Relaxed structures from a DFT study of Si on In's site at the P core of the 90° Shockley partial in InP (F-43m)

They can include metastable forms and reference structures, such as a clean host or a free molecule. Learned potentials proposed many of the starting structures, and made any amorphous part.

The defect in the dipole's cell (In287P288Si, charge +1), relaxed in r2SCAN:
576
Lattice="20.4103 -20.5032 0.021 22.9027 20.5032 -0.0398 0 0 16.707" pbc="T T T"
P 11.42 -10.674 0.023
P 21.155 -7.255 0.005
In 8.954 -6.368 0.016
In 23.562 -6.391 0.001
P 37.682 -3.929 -0.002
P 8.854 -3.813 0.014
P 23.76 -3.83 0.021
In 3.963 -2.982 0.006
In 18.941 -2.983 -0.004
In 26.165 -2.938 -0.002
In 1.107 0.425 0.002
In 8.183 0.403 0.033
P 29.403 2.903 -0.01
P 36.878 2.935 -0.007
P 22.067 2.994 -0.012
In 17.373 3.903 -0.008
In 24.48 3.87 -0.015
P 31.882 6.344 0.043
P 17.439 6.447 0.001
P 24.598 6.422 -0.006
In 34.306 7.246 -0.005
In 19.83 7.284 -0.007
In 27.022 7.255 0.002
P 12.646 9.798 -0.019
P 19.841 9.835 0.001
P 27.057 9.816 -0.005
In 15.044 10.622 0.029
In 22.238 10.693 -0.01
In 29.475 10.68 0.009
P 29.443 13.242 -0.014
P 22.183 13.251 -0.016
In 17.396 14.025 -0.004
In 24.59 14.101 -0.021
In 19.633 17.494 -0.033
In 30.677 -6.428 0.055
P 3.53 -0.444 0.066
In 31.864 3.766 0.118
P 15.009 13.173 0.083
P 30.682 -3.805 0.197
In 14.542 0.598 0.193
In 33.154 -3.075 0.33
P 33.924 -0.617 0.893
In 12.053 0.596 1.462
P 35.99 -0.624 1.749
P 12.759 -3.718 1.927
In 12.677 -6.297 2.029
P 30.001 -0.756 2.026
In 25.365 0.461 1.99
In 40.849 0.451 2.039
P 11.424 3.041 2.011
In 6.754 3.893 2.03
In 13.784 3.946 2.045
In 9.063 7.276 2.027
In 23.222 17.508 2.049
P 22.838 20.055 2.046
P 17.628 -17.503 2.089
In 20.041 -16.642 2.094
P 19.921 -14.086 2.092
P 27.081 -14.06 2.065
In 15.029 -13.27 2.098
In 22.328 -13.229 2.09
P 15.039 -10.69 2.093
P 22.305 -10.665 2.087
P 29.448 -10.68 2.074
In 31.858 -9.91 2.086
In 10.218 -9.765 2.116
In 17.467 -9.822 2.094
In 24.705 -9.796 2.087
P 31.856 -7.363 2.087
P 17.526 -7.254 2.098
P 10.236 -7.18 2.102
P 24.767 -7.223 2.084
In 19.952 -6.401 2.091
In 27.179 -6.397 2.083
P 5.222 -3.819 2.106
P 20.118 -3.84 2.096
P 27.48 -3.775 2.068
Si 29.655 -3.058 2.083
In 36.524 -3.134 2.105
In 22.538 -2.961 2.079
In 7.647 -2.917 2.14
In 15.286 -2.925 2.057
P 15.904 -0.436 2.115
P 22.938 -0.42 2.057
In 4.782 0.428 2.13
In 18.275 0.43 2.106
P 4.39 2.975 2.07
P 18.503 2.986 2.081
P 25.7 2.998 2.062
In 35.539 3.706 2.078
In 28.158 3.807 2.075
In 20.893 3.859 2.082
P 35.503 6.305 2.069
P 21.003 6.414 2.085
P 28.247 6.372 2.083
P 13.837 6.483 2.079
In 30.677 7.233 2.133
In 16.244 7.262 2.092
In 23.403 7.282 2.084
P 16.246 9.81 2.113
P 23.437 9.84 2.082
P 30.709 9.813 2.097
In 18.637 10.661 2.093
In 25.85 10.692 2.082
P 18.586 13.215 2.094
P 25.814 13.254 2.072
In 20.974 14.086 2.076
In 28.231 14.124 2.077
P 20.83 16.642 2.057
In 34.241 -6.553 2.22
P 7.236 -0.378 2.252
P 33.013 2.837 2.25
P 34.177 -4.012 2.41
In 32.338 0.352 2.662
P 12.319 -0.417 3.853
P 30.559 -3.969 3.965
In 28.822 0.362 4.044
In 37.093 0.433 4.001
In 30.64 -6.551 4.134
P 23.755 -3.84 4.138
In 26.162 -2.969 4.146
In 11.648 -2.884 4.087
P 26.428 -0.429 4.128
P 39.564 -0.437 4.055
P 14.92 2.979 4.119
P 36.849 2.973 4.149
P 7.874 3.105 4.14
In 39.293 3.843 4.129
In 10.264 3.938 4.11
P 10.255 6.483 4.118
P 24.434 16.645 4.143
In 19.637 17.526 4.136
P 21.228 -17.519 4.18
In 23.63 -16.66 4.182
P 16.279 -14.102 4.179
P 23.508 -14.104 4.178
In 18.702 -13.243 4.177
In 25.902 -13.25 4.17
P 11.424 -10.685 4.194
P 18.685 -10.682 4.175
P 25.856 -10.692 4.172
In 28.252 -9.876 4.166
In 13.837 -9.767 4.171
In 21.098 -9.826 4.174
P 21.158 -7.265 4.17
P 28.25 -7.322 4.179
P 13.867 -7.183 4.15
In 16.318 -6.361 4.181
In 23.56 -6.396 4.167
In 9.034 -6.239 4.194
P 37.698 -3.902 4.208
P 16.443 -3.798 4.189
P 9.068 -3.633 4.199
In 3.937 -2.993 4.185
In 18.91 -2.962 4.176
P 3.536 -0.45 4.174
P 19.36 -0.429 4.234
In 1.134 0.433 4.15
In 14.713 0.405 4.193
In 21.784 0.445 4.178
P 29.367 2.884 4.16
P 22.082 2.993 4.165
In 17.308 3.833 4.162
In 24.496 3.862 4.157
P 31.88 6.335 4.242
P 17.406 6.393 4.18
P 24.615 6.421 4.165
In 34.31 7.232 4.163
In 12.65 7.291 4.169
In 19.801 7.251 4.173
In 27.037 7.271 4.166
P 12.64 9.836 4.174
P 19.827 9.807 4.178
P 27.084 9.84 4.165
In 15.053 10.61 4.21
In 22.224 10.677 4.172
In 29.505 10.728 4.175
P 22.174 13.234 4.165
P 29.512 13.309 4.159
In 17.399 14.044 4.189
In 24.579 14.089 4.159
In 31.851 3.757 4.327
P 15.03 13.151 4.267
In 32.905 -3.099 4.435
In 8.358 0.585 4.38
P 32.248 -0.632 5.141
In 10.844 0.588 5.652
P 30.18 -0.625 5.972
P 36.117 -0.5 6.137
In 40.819 0.433 6.148
P 20.14 -3.844 6.243
In 29.569 -3.104 6.19
In 22.568 -2.977 6.236
P 11.43 3.039 6.174
In 28.136 3.823 6.229
In 13.818 3.862 6.223
P 13.831 6.422 6.239
In 9.065 7.278 6.218
P 25.804 13.236 6.245
In 28.22 14.101 6.241
P 20.827 16.652 6.229
In 23.22 17.519 6.229
P 22.847 20.07 6.192
P 17.599 -17.518 6.261
In 20.02 -16.662 6.266
P 19.902 -14.104 6.269
P 27.081 -14.063 6.271
In 22.311 -13.253 6.267
In 15.077 -13.218 6.268
P 15.059 -10.653 6.255
P 22.277 -10.693 6.266
P 29.448 -10.672 6.258
In 10.221 -9.769 6.281
In 17.486 -9.81 6.262
In 24.674 -9.834 6.26
In 31.839 -9.841 6.268
P 17.541 -7.25 6.253
P 24.705 -7.278 6.262
P 31.821 -7.281 6.26
P 10.236 -7.182 6.278
In 27.102 -6.461 6.274
In 19.965 -6.399 6.256
In 12.677 -6.299 6.263
P 27.199 -3.906 6.257
P 5.201 -3.849 6.264
P 12.749 -3.715 6.269
In 36.475 -3.05 6.265
In 7.614 -2.924 6.265
In 15.256 -2.909 6.3
P 6.991 -0.436 6.314
P 22.954 -0.436 6.259
In 4.622 0.422 6.297
In 18.117 0.435 6.308
In 25.348 0.467 6.256
P 4.381 2.981 6.257
P 18.481 2.981 6.256
P 25.689 3.003 6.251
In 20.885 3.844 6.252
In 6.755 3.886 6.256
In 35.642 3.85 6.279
P 20.998 6.404 6.26
P 28.241 6.386 6.254
P 35.56 6.407 6.255
In 16.228 7.246 6.271
In 23.401 7.268 6.253
In 30.666 7.258 6.305
P 16.24 9.797 6.299
P 23.434 9.827 6.257
P 30.705 9.831 6.269
In 18.634 10.648 6.267
In 25.848 10.676 6.253
P 18.591 13.201 6.269
In 20.972 14.093 6.25
In 34.229 -6.522 6.357
P 15.658 -0.37 6.417
P 33.218 2.944 6.431
P 34.14 -3.976 6.45
In 33.855 0.482 6.831
P 10.574 -0.436 8.029
In 29.114 0.443 8.223
In 37.36 0.404 8.172
In 25.891 -13.208 8.345
P 25.869 -10.656 8.349
In 28.271 -9.827 8.346
P 13.903 -7.227 8.327
In 16.344 -6.391 8.347
P 30.77 -3.858 8.325
P 37.663 -3.927 8.345
P 16.503 -3.838 8.341
P 23.708 -3.838 8.344
In 18.95 -2.985 8.341
In 26.108 -2.96 8.344
In 11.276 -2.903 8.26
P 39.741 -0.455 8.279
P 19.366 -0.449 8.343
P 26.641 -0.433 8.262
In 21.765 0.442 8.329
P 36.877 2.936 8.346
P 7.932 2.982 8.321
P 22.074 2.989 8.341
P 29.394 2.975 8.314
P 14.998 3.115 8.336
In 10.291 3.896 8.272
In 17.374 3.904 8.35
In 24.488 3.867 8.341
In 39.294 3.854 8.324
P 10.251 6.446 8.298
P 24.602 6.419 8.347
In 12.646 7.269 8.317
In 27.027 7.251 8.347
In 34.311 7.256 8.348
P 12.632 9.82 8.323
P 27.06 9.813 8.345
In 22.237 10.693 8.346
P 29.445 13.242 8.338
P 22.181 13.251 8.342
In 17.383 14.028 8.347
In 24.589 14.099 8.335
P 24.449 16.656 8.319
In 19.619 17.491 8.319
P 21.215 -17.525 8.357
In 23.614 -16.663 8.361
P 16.281 -14.091 8.361
P 23.508 -14.102 8.356
In 18.702 -13.237 8.36
P 11.422 -10.666 8.376
P 18.676 -10.676 8.357
In 13.849 -9.796 8.351
In 21.09 -9.824 8.354
P 21.14 -7.262 8.354
P 28.301 -7.27 8.356
In 8.956 -6.367 8.369
In 23.546 -6.4 8.354
In 30.694 -6.426 8.368
P 8.856 -3.813 8.368
In 3.961 -2.983 8.361
P 3.529 -0.445 8.418
In 1.105 0.423 8.356
In 8.184 0.404 8.387
P 17.439 6.449 8.36
P 31.887 6.36 8.393
In 19.831 7.285 8.351
P 19.839 9.836 8.359
In 15.033 10.633 8.38
In 29.477 10.68 8.36
P 14.992 13.185 8.434
In 14.543 0.6 8.549
In 31.87 3.785 8.469
In 33.172 -3.078 8.628
P 33.927 -0.613 9.254
In 12.053 0.6 9.816
P 35.998 -0.625 10.097
P 12.766 -3.716 10.281
In 25.383 0.449 10.347
P 17.621 -17.509 10.443
In 20.035 -16.651 10.447
P 19.911 -14.097 10.445
P 27.079 -14.063 10.418
In 22.318 -13.246 10.443
P 15.04 -10.684 10.446
P 22.283 -10.687 10.44
P 29.444 -10.681 10.428
In 31.85 -9.892 10.438
In 17.467 -9.822 10.447
In 24.68 -9.828 10.44
P 24.718 -7.271 10.438
P 31.834 -7.349 10.441
In 19.947 -6.404 10.444
In 27.113 -6.43 10.437
In 12.681 -6.294 10.383
P 27.232 -3.87 10.428
P 20.111 -3.843 10.448
In 22.531 -2.966 10.43
In 29.623 -3.047 10.446
In 15.296 -2.926 10.411
P 30.056 -0.508 10.37
P 22.949 -0.427 10.411
In 40.844 0.446 10.394
P 4.389 2.973 10.423
P 11.423 3.045 10.364
P 18.508 2.984 10.435
P 25.711 2.992 10.417
In 35.551 3.727 10.434
In 28.163 3.825 10.432
In 6.753 3.891 10.383
In 20.899 3.854 10.436
In 13.781 3.957 10.397
P 35.51 6.321 10.423
P 21.007 6.411 10.439
P 28.249 6.388 10.438
P 13.83 6.497 10.43
In 9.06 7.277 10.381
In 16.238 7.271 10.445
In 23.407 7.28 10.438
P 23.439 9.838 10.436
In 18.629 10.666 10.446
In 25.855 10.685 10.436
P 18.573 13.221 10.448
P 25.816 13.248 10.426
In 20.963 14.086 10.43
In 28.231 14.122 10.43
P 20.814 16.642 10.413
In 23.21 17.505 10.403
P 22.834 20.053 10.4
In 15.034 -13.262 10.451
In 10.221 -9.76 10.47
P 17.522 -7.255 10.451
P 10.239 -7.175 10.456
P 5.222 -3.821 10.46
In 36.501 -3.139 10.458
In 7.647 -2.917 10.494
P 15.907 -0.436 10.469
In 4.78 0.426 10.484
In 18.279 0.426 10.459
In 30.681 7.242 10.487
P 16.235 9.82 10.467
P 30.712 9.82 10.45
In 34.217 -6.538 10.574
P 7.235 -0.378 10.605
P 33.037 2.887 10.606
P 34.147 -3.997 10.753
In 32.353 0.425 11.004
P 12.319 -0.416 12.206
In 37.084 0.429 12.348
In 11.651 -2.884 12.44
P 39.556 -0.439 12.411
In 28.83 0.426 12.397
P 21.225 -17.523 12.534
In 23.627 -16.665 12.536
P 16.277 -14.104 12.533
P 23.503 -14.11 12.532
In 25.898 -13.258 12.524
In 18.699 -13.247 12.532
P 11.426 -10.678 12.549
P 18.678 -10.687 12.53
P 25.85 -10.703 12.526
In 28.244 -9.88 12.519
In 13.84 -9.763 12.526
In 21.09 -9.833 12.528
P 21.142 -7.273 12.527
P 28.246 -7.336 12.523
P 13.87 -7.18 12.505
In 30.652 -6.59 12.54
In 16.32 -6.361 12.537
In 23.543 -6.405 12.521
In 9.035 -6.238 12.547
P 16.45 -3.798 12.545
P 23.695 -3.848 12.52
In 3.935 -2.995 12.537
In 18.92 -2.964 12.537
In 26.092 -2.983 12.508
P 3.534 -0.451 12.528
P 26.448 -0.44 12.484
In 1.131 0.429 12.504
In 14.713 0.407 12.543
In 21.79 0.437 12.53
P 29.362 2.939 12.542
P 14.919 2.982 12.468
P 22.089 2.987 12.519
P 36.849 2.971 12.504
P 7.874 3.105 12.494
In 17.308 3.834 12.512
In 39.291 3.84 12.484
In 10.264 3.939 12.463
In 24.504 3.86 12.508
P 17.405 6.395 12.529
P 24.619 6.419 12.52
P 10.253 6.484 12.471
In 34.314 7.241 12.518
In 12.645 7.304 12.523
In 19.8 7.252 12.523
In 27.043 7.265 12.53
P 19.825 9.809 12.527
P 27.087 9.835 12.523
P 12.627 9.85 12.533
In 22.222 10.677 12.523
In 29.506 10.729 12.531
P 22.171 13.234 12.515
P 29.513 13.309 12.513
In 17.384 14.048 12.545
In 24.577 14.087 12.51
P 24.431 16.643 12.493
In 19.615 17.523 12.494
P 30.629 -4.065 12.555
P 37.669 -3.899 12.573
P 9.07 -3.632 12.552
P 19.364 -0.431 12.588
P 31.883 6.352 12.599
In 15.042 10.621 12.566
P 15.012 13.164 12.622
In 8.358 0.585 12.733
In 31.853 3.778 12.687
In 32.92 -3.12 12.834
P 32.257 -0.635 13.482
In 10.844 0.588 14.005
P 30.183 -0.636 14.311
P 36.115 -0.5 14.494
In 40.815 0.432 14.502
P 11.429 3.039 14.527
P 22.844 20.07 14.548
P 17.599 -17.519 14.616
In 20.019 -16.663 14.62
P 19.901 -14.105 14.623
P 27.08 -14.066 14.627
In 22.31 -13.254 14.621
In 15.077 -13.218 14.622
P 15.059 -10.652 14.61
P 22.276 -10.694 14.62
P 29.447 -10.677 14.612
In 10.221 -9.768 14.637
In 17.486 -9.81 14.618
In 24.672 -9.835 14.609
P 17.541 -7.25 14.612
P 24.704 -7.278 14.613
P 10.236 -7.182 14.633
In 27.1 -6.46 14.605
In 19.965 -6.399 14.618
In 12.677 -6.299 14.617
P 27.189 -3.904 14.613
P 5.201 -3.849 14.616
P 20.139 -3.844 14.618
P 12.749 -3.715 14.622
In 29.562 -3.11 14.631
In 22.566 -2.976 14.628
In 36.463 -3.049 14.649
In 7.614 -2.924 14.617
P 22.954 -0.435 14.618
In 25.348 0.469 14.59
P 4.38 2.98 14.611
P 18.481 2.981 14.605
P 25.69 3.004 14.61
In 20.885 3.844 14.599
In 28.14 3.818 14.621
In 6.754 3.884 14.61
In 13.817 3.862 14.572
In 35.643 3.85 14.633
P 13.831 6.422 14.587
P 20.998 6.404 14.609
P 28.242 6.382 14.629
P 35.56 6.407 14.609
In 16.227 7.246 14.62
In 9.064 7.274 14.573
In 23.401 7.268 14.604
P 16.239 9.798 14.646
P 23.434 9.827 14.608
P 30.705 9.832 14.627
In 18.633 10.648 14.617
In 25.848 10.676 14.607
P 18.59 13.201 14.617
P 25.804 13.236 14.597
In 20.972 14.093 14.601
In 28.219 14.101 14.594
P 20.825 16.652 14.577
In 23.218 17.519 14.579
In 31.841 -9.856 14.651
P 31.824 -7.299 14.673
In 34.227 -6.525 14.729
In 15.256 -2.909 14.652
P 6.99 -0.436 14.667
In 4.622 0.421 14.65
In 18.116 0.435 14.659
In 30.665 7.259 14.665
P 15.658 -0.37 14.767
P 33.221 2.945 14.787
P 34.127 -3.979 14.869
In 33.846 0.477 15.166
P 10.574 -0.436 16.381
In 37.356 0.405 16.528
In 11.274 -2.903 16.612
P 39.739 -0.454 16.637
P 26.628 -0.417 16.614
In 29.123 0.357 16.568
In 10.291 3.892 16.627
P 21.217 -17.523 16.71
In 23.615 -16.66 16.715
P 16.283 -14.09 16.715
P 23.509 -14.099 16.709
In 18.705 -13.234 16.715
In 25.892 -13.205 16.699
P 18.682 -10.672 16.712
P 25.869 -10.651 16.701
In 13.846 -9.8 16.706
In 21.098 -9.818 16.71
In 28.272 -9.834 16.697
P 28.296 -7.27 16.697
P 13.901 -7.23 16.682
In 16.341 -6.392 16.703
P 16.496 -3.838 16.698
P 19.361 -0.447 16.697
In 21.759 0.449 16.68
P 7.931 2.981 16.675
P 14.998 3.113 16.685
In 39.296 3.856 16.679
P 10.252 6.442 16.653
In 12.652 7.25 16.675
P 24.451 16.658 16.668
